Relaxed structures from a DFT study of gaseous Sb(NH2)3; name: triamidoantimony

They can include metastable forms and fragments. An ion may have rearranged or come apart. Learned potentials proposed many of the starting structures.

The neutral form of Sb(NH2)3 (6 H, 3 N and 1 Sb atoms, singlet), relaxed in ωB97X-D3(BJ):
10
pbc="F F F"
Sb 0.91 -0.49 0.287
N -0.703 -0.638 1.486
H -0.553 -0.493 2.475
H -1.515 -0.12 1.175
N -0.283 -0.917 -1.29
H 0.189 -0.808 -2.179
H -0.668 -1.853 -1.244
N 0.991 1.422 -0.344
H 1.536 2.066 0.213
H 0.096 1.831 -0.579

The cation of Sb(NH2)3 (6 H, 3 N and 1 Sb atoms, charge +1, doublet), relaxed in ωB97X-D3(BJ):
10
pbc="F F F"
Sb 0.641 -0.375 0.282
N -0.909 -0.201 1.491
H -0.731 -0.19 2.489
H -1.698 -0.802 1.271
N -0.223 -1.144 -1.316
H -0.079 -0.626 -2.177
H -0.123 -2.141 -1.473
N 0.866 1.499 -0.29
H 1.784 1.786 -0.614
H 0.472 2.193 0.338
